Relaxed structures from a DFT study of an N dangling bond (backed by two Si and one Ga) near the interface of Si3N4 on the polar faces of GaN

They can include metastable forms and reference structures, such as a clean host or a free molecule. Learned potentials proposed many of the starting structures, and made any amorphous part.

A reaction's end (Ga75H22N146Si50, charge +1), relaxed in r2SCAN:
293
Lattice="11.4786 0 0 -0.4415 11.4701 0 -0.2932 -0.2245 23.9293" pbc="T T T"
H 7.242 10.307 0.026
N 10.16 1.237 0.45
N 0.034 6.636 0.546
N 9.183 4.41 0.69
N 1.686 0.439 0.837
N 6.993 1.972 0.795
N 3.841 2.72 0.844
N 0.763 3.572 0.841
N 6.131 4.986 0.767
N 2.168 8.863 0.832
N 10.539 9.642 0.784
N 4.303 11.098 0.785
N 3.058 5.782 0.861
N 8.304 7.361 0.929
N 5.265 8.084 0.895
N 7.417 10.41 1.014
Ga 8.735 2.506 1.259
Ga 9.232 10.976 1.322
Ga 0.405 1.684 1.364
Ga 5.694 3.177 1.414
Ga 10.951 4.88 1.424
Ga 4.751 6.268 1.417
Ga 1.787 7.035 1.368
Ga 10.135 7.847 1.35
Ga 0.842 10.189 1.387
Ga 6.531 0.281 1.452
Ga 3.371 0.907 1.46
Ga 2.585 4.094 1.469
Ga 7.845 5.567 1.464
Ga 3.917 9.343 1.494
Ga 6.998 8.62 1.561
N 0.356 1.747 3.339
N 8.795 2.51 3.272
N 10.967 4.838 3.342
N 10.106 7.852 3.311
N 9.22 10.944 3.299
N 6.533 0.203 3.404
N 3.473 0.954 3.407
N 5.654 3.266 3.372
N 2.57 4.008 3.409
N 7.874 5.555 3.383
N 4.814 6.322 3.385
N 1.693 7.095 3.352
N 3.91 9.37 3.412
N 0.815 10.129 3.361
N 7.002 8.618 3.465
Ga 1.681 0.456 3.988
Ga 10.091 1.243 3.991
Ga 7.012 2.002 3.962
Ga 3.901 2.74 4.028
Ga 0.803 3.515 3.998
Ga 9.21 4.274 3.983
Ga 6.101 5.036 4.021
Ga 3.024 5.813 3.984
Ga -0.052 6.608 4.015
Ga 8.351 7.341 4.016
Ga 2.122 8.867 4.019
Ga 10.53 9.652 3.974
Ga 7.455 10.433 4.006
Ga 5.229 8.088 4.057
Ga 4.343 11.162 4.055
N 7.007 1.993 5.934
N 9.214 4.28 5.936
N 3.021 5.81 5.949
N 10.527 9.652 5.935
N 1.686 0.463 5.962
N 10.091 1.229 5.957
N 3.902 2.748 5.979
N 0.808 3.516 5.955
N 6.114 5.038 5.964
N -0.067 6.588 5.963
N 8.342 7.349 5.958
N 5.226 8.1 5.992
N 2.13 8.88 5.969
N 7.453 10.419 5.959
N 4.342 11.164 5.999
Ga 6.558 0.214 6.595
Ga 3.446 0.971 6.616
Ga 0.378 1.738 6.617
Ga 8.762 2.498 6.584
Ga 5.673 3.249 6.59
Ga 2.576 4.029 6.596
Ga 10.979 4.795 6.587
Ga 7.883 5.558 6.561
Ga 4.783 6.305 6.598
Ga 1.712 7.09 6.589
Ga 10.101 7.882 6.596
Ga 7.003 8.63 6.573
Ga 3.894 9.376 6.608
Ga 0.808 10.154 6.612
Ga 9.214 10.917 6.605
N 8.758 2.503 8.541
N 5.666 3.242 8.546
N 10.991 4.797 8.543
N 7.878 5.571 8.502
N 4.788 6.293 8.548
N 1.717 7.092 8.535
N 10.107 7.907 8.548
N 6.996 8.632 8.52
N 6.546 0.2 8.561
N 3.445 0.971 8.575
N 0.387 1.735 8.596
N 2.577 4.024 8.558
N 3.892 9.361 8.551
N 0.815 10.15 8.587
N 9.212 10.916 8.571
Ga 9.204 4.308 9.123
Ga -0.054 6.607 9.133
Ga 8.333 7.359 9.116
Ga 5.234 8.087 9.135
Ga 10.085 1.234 9.186
Ga 6.992 1.984 9.183
Ga 3.896 2.755 9.209
Ga 0.833 3.523 9.229
Ga 6.128 5.023 9.153
Ga 3.013 5.805 9.194
Ga 2.134 8.862 9.211
Ga 7.439 10.402 9.179
Ga 4.318 11.146 9.169
Ga 1.705 0.445 9.261
Ga 10.543 9.681 9.266
N 8.344 7.383 11.035
N 10.066 1.25 11.139
N 9.197 4.348 11.052
N 6.141 4.989 11.11
N 3.005 5.805 11.145
N -0.059 6.642 11.057
N 5.246 8.051 11.077
N 4.275 11.098 11.111
N 6.994 1.965 11.159
N 3.894 2.758 11.171
N 0.827 3.535 11.238
N 2.145 8.835 11.177
N 7.423 10.4 11.155
N 1.711 0.427 11.251
N 10.549 9.744 11.307
Ga 10.958 4.877 11.644
Ga 6.472 0.161 11.711
Ga 8.773 2.574 11.689
Ga 7.869 5.63 11.711
Ga 4.797 6.256 11.7
Ga 10.089 7.899 11.726
Ga 6.998 8.591 11.699
Ga 3.932 9.286 11.739
Ga 3.484 0.963 11.846
Ga 0.356 1.718 11.808
Ga 5.666 3.221 11.762
Ga 1.676 7.052 11.811
Ga 9.124 10.999 11.839
Ga 2.606 4.057 11.915
Ga 0.917 10.101 11.969
H 3.67 1.097 13.437
H 0.255 1.543 13.375
N 8.961 2.956 13.547
N 6.095 0.007 13.551
N 10.795 5.212 13.585
N 8.086 5.786 13.631
N 5.009 6.104 13.602
N 10.003 7.835 13.63
N 6.986 8.292 13.595
N 1.409 7.121 13.742
N 4.06 8.681 13.745
N 2.946 4.264 13.802
N 9.022 -0.002 13.926
N 5.574 3.13 13.874
H -0.001 4.565 13.994
N 1.558 9.803 13.96
H 6.545 3.39 14.087
Si 9.152 4.582 14.078
Si 8.406 7.429 14.148
H 4.264 9.62 14.123
Si 5.5 7.611 14.193
Si -0.215 6.847 14.264
H 0.365 2.762 14.38
Si 4.553 4.651 14.352
Si 2.395 8.325 14.478
H 9.31 10.955 14.457
H 1.535 1.276 14.578
Si 5.629 1.341 14.584
Si 6.958 11.163 14.612
Si 8.827 1.716 14.693
N 0.548 3.394 15.164
N 7.265 1.371 15.282
Si 2.173 3.92 15.274
Si 0.887 10.525 15.268
N 1.566 0.791 15.474
N 9.199 4.336 15.748
N 10.687 10.645 15.715
N 4.689 0.45 15.92
N 10.077 1.845 15.909
N 3.351 2.722 15.857
N 5.697 7.648 15.906
N 8.479 7.865 15.859
N 6.605 10.171 15.931
N -0.38 6.799 16.017
N 4.696 4.829 16.084
Si 10.604 3.474 16.183
N 2.797 8.061 16.181
Si -0.2 0.787 16.345
Si 3.113 1.159 16.335
H 9.034 5.126 16.358
N 1.95 5.259 16.4
Si 7.046 8.582 16.447
Si 9.813 7.588 16.904
Si 4.381 7.924 16.904
N 1.335 10.112 16.915
Si 5.306 10.855 16.938
Si 4.538 3.347 16.984
H 6.431 2.072 17.074
Si 3.443 5.396 17.21
Si 0.499 5.758 17.16
Si -0.326 10.203 17.349
N 4.266 9.576 17.536
N 11.075 4.208 17.62
Si 2.535 9.179 17.615
N 5.692 2.361 17.72
H 6.819 6.048 17.837
N 2.583 1.337 17.933
N -0.145 0.327 18.026
N 10.336 8.915 17.956
N 9.404 6.44 18.094
N 4.065 6.698 18.103
N 6.867 0.125 18.182
N 3.488 3.998 18.195
N 7.095 8.769 18.158
H 2.161 0.566 18.425
N 0.61 6.747 18.593
H 8.714 2.142 18.724
Si 7.931 5.992 18.799
Si 2.672 2.731 18.945
Si 7.379 10.359 18.893
N 9.645 2.205 19.126
Si 10.061 3.888 19.063
Si 5.912 1.277 19.162
N 8.358 4.426 19.337
N 2.106 8.857 19.332
Si 10.572 6.511 19.383
Si 10.354 0.691 19.464
N 8.988 10.671 19.508
Si 6.509 8.124 19.729
Si 10.115 9.293 19.665
Si 4.283 6.275 19.834
N 4.979 -0.071 19.949
Si 1.61 7.267 19.947
N 1.303 3.025 19.97
N 3.829 2.289 20.107
N 10.934 4.975 20.08
N 5.43 4.898 20.162
N 2.571 5.86 20.273
N 7.503 6.858 20.252
N 9.901 7.768 20.327
N 4.898 7.924 20.274
N 6.647 9.754 20.325
N 6.409 2.474 20.371
Si 7.119 4.041 20.444
N 2.146 0.321 20.506
Si 1.129 4.653 20.622
N -0.021 9.892 20.604
Si 1.725 10.064 20.596
Si 3.783 0.735 20.804
Si 4.9 3.366 20.758
Si 4.786 9.735 20.812
Si 1.135 1.598 21.067
H -0.381 10.7 21.129
N 10.994 0.934 21.151
Si 8.697 7.369 21.483
H 0.169 8.23 21.526
N 0.71 7.367 21.561
N 3.141 9.879 21.68
Si 7.264 10.096 21.928
N 8.366 0.289 22.148
N 7.365 4.306 22.178
N 0.778 4.83 22.327
N 8.211 8.748 22.323
N 4.517 3.637 22.412
N 9.551 6.026 22.366
N 5.531 10.149 22.408
H 7.563 0.829 22.494
N 4.082 0.941 22.476
Si 9.801 1.263 22.524
N 1.68 2.303 22.542
N 10.123 3.036 22.523
H 5.492 6.12 22.562
Si -0.158 6.239 22.659
Si 8.97 4.397 22.846
Si 5.786 4.725 22.95
Si 4.055 10.83 22.97
Si 3.432 2.408 23.055
Si 0.383 3.354 23.051
H 1.933 8.636 23.74
H 10.174 9.402 23.693
H 7.955 7.288 23.848
H 5.01 7.912 23.804

A reaction's end (Ga75H22N146Si50, charge +1), relaxed in r2SCAN:
293
Lattice="11.4786 0 0 -0.4415 11.4701 0 -0.2932 -0.2245 23.9293" pbc="T T T"
H 7.25 10.294 0.026
N 10.161 1.234 0.446
N 0.032 6.632 0.556
N 9.184 4.408 0.693
N 1.685 0.434 0.841
N 6.994 1.967 0.798
N 3.84 2.717 0.844
N 0.762 3.569 0.844
N 6.133 4.984 0.771
N 2.167 8.859 0.834
N 10.538 9.637 0.788
N 4.304 11.095 0.783
N 3.057 5.779 0.87
N 8.304 7.357 0.935
N 5.266 8.082 0.896
N 7.419 10.404 1.015
Ga 8.738 2.5 1.254
Ga 9.233 10.974 1.319
Ga 6.531 0.275 1.448
Ga 0.403 1.68 1.361
Ga 5.694 3.173 1.41
Ga 10.95 4.876 1.427
Ga 4.753 6.265 1.416
Ga 1.785 7.032 1.371
Ga 10.133 7.843 1.356
Ga 0.841 10.184 1.386
Ga 3.372 0.903 1.455
Ga 2.584 4.088 1.468
Ga 7.846 5.562 1.467
Ga 3.917 9.34 1.491
Ga 6.998 8.616 1.565
N 0.354 1.739 3.34
N 8.796 2.503 3.273
N 10.965 4.832 3.347
N 10.103 7.846 3.319
N 9.219 10.936 3.302
N 6.534 0.195 3.404
N 3.472 0.945 3.406
N 5.655 3.259 3.37
N 2.569 4.001 3.409
N 7.874 5.549 3.387
N 4.815 6.317 3.386
N 1.69 7.09 3.356
N 3.908 9.363 3.412
N 0.811 10.122 3.363
N 7.002 8.612 3.47
Ga 1.68 0.448 3.985
Ga 10.089 1.234 3.992
Ga 7.012 1.994 3.958
Ga 3.901 2.732 4.021
Ga 0.801 3.507 3.995
Ga 9.208 4.264 3.983
Ga 6.1 5.028 4.019
Ga 3.024 5.806 3.976
Ga -0.054 6.602 4.018
Ga 8.349 7.333 4.021
Ga 2.12 8.863 4.018
Ga 10.528 9.646 3.978
Ga 7.456 10.427 4.009
Ga 5.228 8.083 4.057
Ga 4.344 11.156 4.052
N 7.006 1.982 5.933
N 9.21 4.268 5.937
N 3.021 5.803 5.942
N 10.523 9.642 5.945
N 1.683 0.449 5.963
N 10.089 1.217 5.961
N 3.9 2.736 5.972
N 0.806 3.505 5.954
N 6.111 5.028 5.963
N -0.07 6.58 5.97
N 8.339 7.338 5.967
N 5.225 8.094 5.995
N 2.127 8.874 5.97
N 7.454 10.41 5.966
N 4.342 11.155 5.999
Ga 6.557 0.204 6.595
Ga 3.444 0.96 6.61
Ga 0.376 1.725 6.617
Ga 8.76 2.486 6.585
Ga 5.669 3.237 6.584
Ga 2.578 4.02 6.582
Ga 10.974 4.781 6.583
Ga 7.878 5.545 6.561
Ga 4.781 6.297 6.591
Ga 1.714 7.083 6.581
Ga 10.097 7.873 6.602
Ga 7.001 8.622 6.577
Ga 3.891 9.368 6.608
Ga 0.804 10.144 6.617
Ga 9.214 10.908 6.615
N 8.754 2.488 8.545
N 5.66 3.227 8.539
N 2.583 4.015 8.538
N 10.983 4.78 8.541
N 7.869 5.551 8.506
N 4.785 6.287 8.541
N 1.721 7.084 8.527
N 6.995 8.621 8.53
N 6.546 0.187 8.562
N 3.442 0.958 8.568
N 0.385 1.717 8.594
N 10.099 7.891 8.569
N 3.887 9.352 8.553
N 0.805 10.132 8.601
N 9.215 10.903 8.591
Ga 9.195 4.29 9.124
Ga 6.11 5.006 9.145
Ga -0.043 6.586 9.106
Ga 8.318 7.335 9.115
Ga 5.228 8.078 9.133
Ga 10.085 1.228 9.201
Ga 6.984 1.972 9.18
Ga 3.889 2.741 9.203
Ga 0.843 3.508 9.21
Ga 3.013 5.791 9.182
Ga 2.132 8.851 9.218
Ga 7.438 10.393 9.19
Ga 4.315 11.138 9.167
Ga 1.706 0.432 9.263
Ga 10.537 9.666 9.284
N -0.029 6.623 11.033
N 8.329 7.34 11.05
N 9.177 4.333 11.066
N 6.104 4.972 11.101
N 3.002 5.794 11.131
N 5.245 8.045 11.076
N 4.275 11.091 11.107
N 1.718 0.4 11.242
N 10.058 1.248 11.156
N 6.977 1.955 11.154
N 3.88 2.743 11.162
N 0.841 3.53 11.186
N 2.145 8.825 11.188
N 7.427 10.389 11.168
N 10.533 9.698 11.404
Ga 10.947 4.87 11.613
Ga 6.467 0.152 11.716
Ga 8.74 2.556 11.699
Ga 7.816 5.588 11.709
Ga 4.78 6.255 11.703
Ga 10.095 7.833 11.652
Ga 6.995 8.582 11.694
Ga 3.935 9.287 11.736
Ga 0.376 1.697 11.828
Ga 5.642 3.204 11.771
Ga 1.696 7.042 11.803
Ga 3.481 0.954 11.854
Ga 2.601 4.045 11.911
Ga 9.114 11.007 11.884
Ga 0.934 10.097 12.016
H 10.698 3.318 13.136
H -0.136 3.682 13.219
H 3.731 1.104 13.438
H 0.282 1.446 13.368
N 10.44 5.633 13.512
N 9.985 7.201 13.543
N 6.096 0.009 13.552
N 8.842 2.976 13.576
N 4.944 6.138 13.604
N 6.986 8.269 13.59
N 7.816 5.686 13.688
N 4.079 8.731 13.748
N 2.941 4.278 13.793
N 1.488 7.116 13.761
N 9.014 0.015 13.947
N 5.559 3.137 13.857
N 1.547 9.8 13.972
H 6.534 3.381 14.065
Si 8.987 4.59 14.134
H 4.301 9.674 14.106
Si 8.261 7.271 14.191
Si 5.472 7.627 14.198
Si 4.545 4.659 14.351
Si -0.009 6.743 14.426
H 0.482 2.679 14.521
Si 2.436 8.373 14.502
H 9.316 11.002 14.503
Si 5.577 1.337 14.582
Si 6.947 11.192 14.626
Si 8.81 1.725 14.737
N 0.551 3.462 15.169
N 7.235 1.38 15.3
Si 2.176 3.932 15.272
Si 0.898 10.612 15.264
N 1.513 0.82 15.51
N 10.669 10.647 15.68
N 3.365 2.749 15.847
N 9.196 4.368 15.779
N 8.508 7.872 15.818
N 4.645 0.458 15.907
N 10.102 1.87 15.892
N 5.711 7.656 15.907
N 6.595 10.18 15.926
N 4.717 4.837 16.082
N -0.331 6.805 16.092
Si 10.623 3.498 16.169
N 2.827 8.059 16.18
Si -0.112 0.819 16.284
Si 3.014 1.19 16.287
H 9.043 5.139 16.418
N 1.969 5.281 16.413
Si 7.054 8.604 16.44
Si 9.818 7.595 16.925
Si 4.397 7.936 16.921
N 1.296 10.037 16.903
Si 5.276 10.876 16.93
Si 4.541 3.344 16.981
H 6.426 2.063 17.068
Si 3.472 5.403 17.21
Si 0.535 5.734 17.228
Si -0.357 10.212 17.31
N 4.263 9.585 17.545
N 11.073 4.22 17.628
Si 2.523 9.18 17.619
N 5.696 2.361 17.72
H 6.823 6.049 17.837
N 2.587 1.366 17.931
N 10.308 8.926 17.946
N -0.152 0.33 18
N 9.402 6.441 18.097
N 4.088 6.704 18.11
N 7.11 8.769 18.149
N 6.861 0.126 18.174
N 3.504 4.009 18.199
H 2.06 0.619 18.358
N 0.616 6.749 18.633
H 8.73 2.145 18.683
Si 7.929 5.993 18.807
Si 2.678 2.741 18.944
Si 7.381 10.368 18.885
N 9.643 2.209 19.125
Si 10.062 3.886 19.072
Si 5.915 1.28 19.158
N 8.36 4.43 19.343
N 2.116 8.856 19.346
Si 10.365 0.692 19.43
Si 10.569 6.513 19.4
N 8.987 10.677 19.508
Si 6.512 8.131 19.726
Si 10.115 9.302 19.66
Si 4.291 6.28 19.841
N 4.981 -0.063 19.952
N 1.306 3.037 19.971
Si 1.619 7.278 19.98
N 3.825 2.303 20.118
N 10.93 4.976 20.093
N 5.438 4.904 20.173
N 2.581 5.869 20.291
N 7.505 6.866 20.254
N 9.902 7.777 20.33
N 4.904 7.93 20.278
N 6.648 9.76 20.317
N 6.409 2.476 20.373
Si 7.122 4.04 20.448
N 2.147 0.327 20.509
Si 1.132 4.657 20.631
N -0.021 9.896 20.602
Si 1.725 10.073 20.593
Si 3.782 0.745 20.801
Si 4.903 3.371 20.763
Si 4.785 9.742 20.808
N 10.994 0.942 21.139
Si 1.135 1.604 21.061
H -0.381 10.711 21.118
Si 8.697 7.378 21.486
H 0.169 8.242 21.545
N 0.71 7.377 21.586
N 3.142 9.882 21.681
Si 7.263 10.104 21.922
N 8.366 0.294 22.145
N 7.368 4.306 22.182
N 0.778 4.836 22.336
N 8.207 8.755 22.326
N 4.52 3.641 22.419
N 9.55 6.033 22.373
N 5.534 10.155 22.405
H 7.565 0.834 22.495
N 4.082 0.944 22.476
Si 9.805 1.264 22.508
N 1.679 2.306 22.543
N 10.125 3.038 22.525
H 5.499 6.125 22.571
Si -0.16 6.243 22.669
Si 8.972 4.399 22.848
Si 5.79 4.727 22.952
Si 4.055 10.832 22.965
Si 3.432 2.41 23.053
Si 0.383 3.355 23.053
H 1.93 8.63 23.741
H 10.171 9.395 23.696
H 5.014 7.911 23.806
H 7.955 7.283 23.853

A reaction's end (Ga75H22N146Si50, charge +1), relaxed in r2SCAN:
293
Lattice="11.4786 0 0 -0.4415 11.4701 0 -0.2932 -0.2245 23.9293" pbc="T T T"
H 7.24 10.301 0.019
N 10.159 1.234 0.438
N 0.032 6.632 0.54
N 9.182 4.407 0.682
N 1.684 0.435 0.835
N 6.99 1.969 0.791
N 3.837 2.717 0.836
N 0.761 3.569 0.833
N 6.129 4.983 0.761
N 2.166 8.859 0.825
N 10.537 9.638 0.776
N 4.3 11.095 0.778
N 3.056 5.779 0.86
N 8.302 7.357 0.923
N 5.263 8.081 0.889
N 7.415 10.406 1.007
Ga 8.735 2.501 1.246
Ga 10.132 7.843 1.342
Ga 9.23 10.974 1.309
Ga 6.528 0.277 1.442
Ga 0.401 1.681 1.353
Ga 5.69 3.174 1.405
Ga 10.949 4.877 1.415
Ga 4.75 6.265 1.409
Ga 1.783 7.032 1.36
Ga 0.84 10.185 1.378
Ga 3.37 0.904 1.451
Ga 2.582 4.089 1.461
Ga 7.844 5.563 1.456
Ga 3.915 9.34 1.486
Ga 6.996 8.616 1.554
N 0.353 1.744 3.331
N 8.793 2.507 3.264
N 10.965 4.834 3.336
N 1.691 7.091 3.347
N 10.103 7.849 3.305
N 9.217 10.94 3.29
N 6.53 0.199 3.396
N 3.471 0.95 3.401
N 5.651 3.263 3.366
N 2.568 4.005 3.405
N 7.872 5.551 3.376
N 4.812 6.319 3.381
N 3.907 9.366 3.406
N 0.812 10.125 3.354
N 7 8.614 3.458
Ga 1.678 0.452 3.977
Ga 10.088 1.238 3.981
Ga 7.01 1.998 3.951
Ga 3.898 2.736 4.021
Ga 0.8 3.511 3.989
Ga 9.207 4.269 3.973
Ga 6.099 5.032 4.013
Ga 3.022 5.809 3.975
Ga -0.054 6.605 4.007
Ga 8.349 7.337 4.008
Ga 5.227 8.085 4.049
Ga 2.119 8.864 4.012
Ga 10.528 9.649 3.964
Ga 7.454 10.429 3.997
Ga 4.341 11.159 4.046
N 10.088 1.225 5.948
N 7.004 1.989 5.926
N 0.806 3.512 5.95
N 9.211 4.276 5.928
N 3.019 5.806 5.945
N 10.524 9.649 5.928
N 1.684 0.458 5.953
N 3.899 2.744 5.976
N 6.111 5.034 5.958
N -0.069 6.585 5.957
N 8.34 7.346 5.951
N 5.223 8.096 5.986
N 2.127 8.876 5.964
N 7.45 10.416 5.952
N 4.34 11.161 5.993
Ga 6.557 0.21 6.586
Ga 3.442 0.964 6.607
Ga 0.374 1.73 6.607
Ga 8.76 2.494 6.574
Ga 5.672 3.245 6.581
Ga 2.573 4.025 6.587
Ga 10.974 4.791 6.576
Ga 7.881 5.555 6.553
Ga 4.781 6.302 6.589
Ga 1.709 7.087 6.582
Ga 10.099 7.88 6.588
Ga 7.001 8.627 6.565
Ga 3.892 9.372 6.599
Ga 0.804 10.152 6.605
Ga 9.212 10.913 6.596
N 8.756 2.498 8.532
N 5.665 3.239 8.541
N 10.986 4.793 8.534
N 7.876 5.567 8.495
N 4.785 6.29 8.544
N 1.715 7.089 8.533
N 10.105 7.905 8.542
N 6.994 8.628 8.513
N 3.89 9.358 8.544
N 6.544 0.196 8.553
N 3.44 0.965 8.569
N 0.383 1.726 8.586
N 2.574 4.019 8.559
N 0.812 10.149 8.582
N 9.211 10.91 8.562
Ga 9.199 4.301 9.115
Ga 6.127 5.021 9.143
Ga -0.06 6.602 9.121
Ga 8.332 7.356 9.108
Ga 5.233 8.086 9.127
Ga 10.081 1.227 9.182
Ga 6.992 1.978 9.174
Ga 3.897 2.744 9.187
Ga 0.819 3.512 9.209
Ga 3.013 5.804 9.18
Ga 2.131 8.865 9.203
Ga 7.44 10.399 9.173
Ga 4.317 11.141 9.16
Ga 1.7 0.442 9.267
Ga 10.54 9.68 9.267
N 9.195 4.341 11.044
N -0.064 6.635 11.048
N 8.343 7.378 11.028
N 10.059 1.244 11.128
N 6.141 4.989 11.105
N 5.244 8.048 11.071
N 7.426 10.397 11.146
N 4.275 11.093 11.102
N 6.989 1.962 11.151
N 3.898 2.744 11.167
N 0.817 3.522 11.223
N 3.005 5.797 11.152
N 2.144 8.838 11.169
N 1.709 0.425 11.256
N 10.549 9.742 11.307
Ga 10.952 4.87 11.639
Ga 6.474 0.155 11.702
Ga 8.771 2.565 11.689
Ga 5.672 3.222 11.749
Ga 7.876 5.627 11.706
Ga 4.808 6.259 11.692
Ga 10.087 7.9 11.719
Ga 7 8.591 11.69
Ga 3.931 9.286 11.736
Ga 0.341 1.703 11.842
Ga 2.6 4.02 11.8
Ga 1.663 7.069 11.779
Ga 3.482 0.942 11.853
Ga 9.122 10.999 11.853
Ga 0.916 10.102 11.994
H 3.732 1.118 13.431
H 0.213 1.547 13.385
N 6.1 -0.008 13.537
N 8.936 2.953 13.543
N 10.797 5.191 13.579
N 8.081 5.781 13.627
N 5.003 6.123 13.606
N 10.015 7.812 13.621
N 6.995 8.291 13.585
N 1.446 7.069 13.737
N 4.062 8.692 13.737
N 2.906 4.444 13.847
H 2.546 5.418 13.765
N 9.026 -0.008 13.925
N 5.552 3.149 13.863
H -0.025 4.515 13.996
N 1.54 9.779 13.953
H 6.535 3.387 14.059
Si 9.144 4.572 14.077
Si 8.412 7.424 14.145
H 4.26 9.634 14.113
Si 5.506 7.639 14.193
Si -0.212 6.823 14.263
Si 4.641 4.679 14.402
H 0.453 2.653 14.462
Si 2.393 8.333 14.48
H 9.324 10.963 14.473
Si 5.606 1.313 14.573
Si 6.962 11.164 14.606
Si 8.834 1.709 14.699
N 0.544 3.395 15.163
Si 0.886 10.583 15.246
N 7.253 1.372 15.265
Si 2.146 3.887 15.362
N 1.519 0.796 15.484
N 9.196 4.33 15.745
N 10.666 10.637 15.676
N 3.373 2.742 15.793
N 8.477 7.863 15.85
N 4.654 0.461 15.889
N 10.093 1.832 15.9
N 5.699 7.65 15.902
N 6.589 10.171 15.919
N -0.379 6.786 16.01
N 4.736 4.832 16.112
Si 10.593 3.455 16.184
N 2.809 8.029 16.165
Si -0.109 0.796 16.277
Si 3.018 1.171 16.253
H 9.035 5.121 16.356
N 1.96 5.26 16.417
Si 7.046 8.588 16.443
Si 9.81 7.586 16.898
Si 4.382 7.93 16.901
N 1.292 10.023 16.887
Si 5.276 10.864 16.917
Si 4.543 3.33 16.981
H 6.431 2.056 17.062
Si 3.462 5.398 17.228
Si 0.491 5.755 17.167
Si -0.36 10.196 17.3
N 4.246 9.58 17.518
N 11.074 4.207 17.613
Si 2.51 9.164 17.604
N 5.693 2.348 17.709
H 6.819 6.042 17.83
N 2.59 1.367 17.897
N 10.308 8.913 17.94
N -0.138 0.317 17.998
N 9.403 6.432 18.085
N 4.077 6.704 18.107
N 6.854 0.118 18.167
N 3.493 3.985 18.18
N 7.088 8.767 18.151
H 2.051 0.618 18.307
N 0.606 6.749 18.59
H 8.726 2.141 18.69
Si 7.931 5.988 18.793
Si 2.671 2.721 18.939
Si 7.375 10.36 18.88
N 9.649 2.204 19.112
Si 10.062 3.884 19.059
Si 5.91 1.268 19.155
N 8.358 4.423 19.334
N 2.11 8.847 19.332
Si 10.366 0.683 19.419
Si 10.567 6.511 19.379
N 8.983 10.672 19.496
Si 10.112 9.295 19.646
Si 6.508 8.125 19.723
Si 4.286 6.28 19.84
N 4.978 -0.072 19.946
Si 1.608 7.267 19.946
N 1.302 3.025 19.962
N 3.827 2.289 20.103
N 10.934 4.975 20.075
N 5.428 4.897 20.159
N 7.501 6.857 20.244
N 2.571 5.857 20.264
N 9.898 7.77 20.319
N 4.9 7.925 20.277
N 6.644 9.755 20.316
N 6.406 2.471 20.361
Si 7.119 4.036 20.438
N 2.144 0.321 20.492
Si 1.128 4.65 20.616
N -0.025 9.888 20.594
Si 1.72 10.065 20.58
Si 3.777 0.732 20.795
Si 4.9 3.362 20.753
Si 4.783 9.735 20.807
N 10.991 0.933 21.132
Si 1.13 1.594 21.054
H -0.386 10.7 21.113
Si 8.695 7.37 21.474
H 0.169 8.231 21.52
N 0.707 7.365 21.559
N 3.138 9.88 21.672
Si 7.261 10.096 21.919
N 8.363 0.287 22.141
N 7.363 4.302 22.172
N 0.777 4.829 22.322
N 8.204 8.745 22.319
N 4.515 3.635 22.407
N 9.549 6.025 22.36
N 5.53 10.148 22.403
H 7.563 0.827 22.493
N 4.077 0.939 22.468
Si 9.803 1.259 22.5
N 1.676 2.299 22.533
N 10.122 3.034 22.515
H 5.492 6.118 22.559
Si -0.161 6.236 22.651
Si 8.969 4.395 22.837
Si 5.785 4.722 22.943
Si 3.428 2.405 23.046
Si 0.38 3.351 23.042
Si 4.051 10.829 22.96
H 1.931 8.632 23.733
H 10.173 9.398 23.685
H 7.952 7.286 23.841
H 5.008 7.91 23.798
